Relaxed crystal structures

NaIn2Ga (P4/mmm), relaxed in r2SCAN+rVV10:
{"group": "P4/mmm", "cell": {"a": 4.482, "c": 4.478}, "sites": [["Na", "1a", 0, 0, 0], ["Ga", "1c", 0.5, 0.5, 0], ["In", "2e", 0, 0.5, 0.5]]}

NaIn2Ga (P4/mmm), relaxed in PBEsol:
{"group": "P4/mmm", "cell": {"a": 4.499, "c": 4.482}, "sites": [["Na", "1a", 0, 0, 0], ["Ga", "1c", 0.5, 0.5, 0], ["In", "2e", 0, 0.5, 0.5]]}

MgTiIn2 (P4/mmm), relaxed in r2SCAN+rVV10:
{"group": "P4/mmm", "cell": {"a": 4.373, "c": 4.191}, "sites": [["Mg", "1a", 0, 0, 0], ["Ti", "1c", 0.5, 0.5, 0], ["In", "2e", 0, 0.5, 0.5]]}

MgTiIn2 (P4/mmm), relaxed in r2SCAN+rVV10:
{"group": "P4/mmm", "cell": {"a": 3.045, "c": 8.832}, "sites": [["Mg", "1a", 0, 0, 0], ["Ti", "1b", 0, 0, 0.5], ["In", "2h", 0.5, 0.5, 0.2604]]}

MgTiIn2 (P4/mmm), relaxed in PBEsol:
{"group": "P4/mmm", "cell": {"a": 4.337, "c": 4.161}, "sites": [["Mg", "1a", 0, 0, 0], ["Ti", "1c", 0.5, 0.5, 0], ["In", "2e", 0, 0.5, 0.5]]}
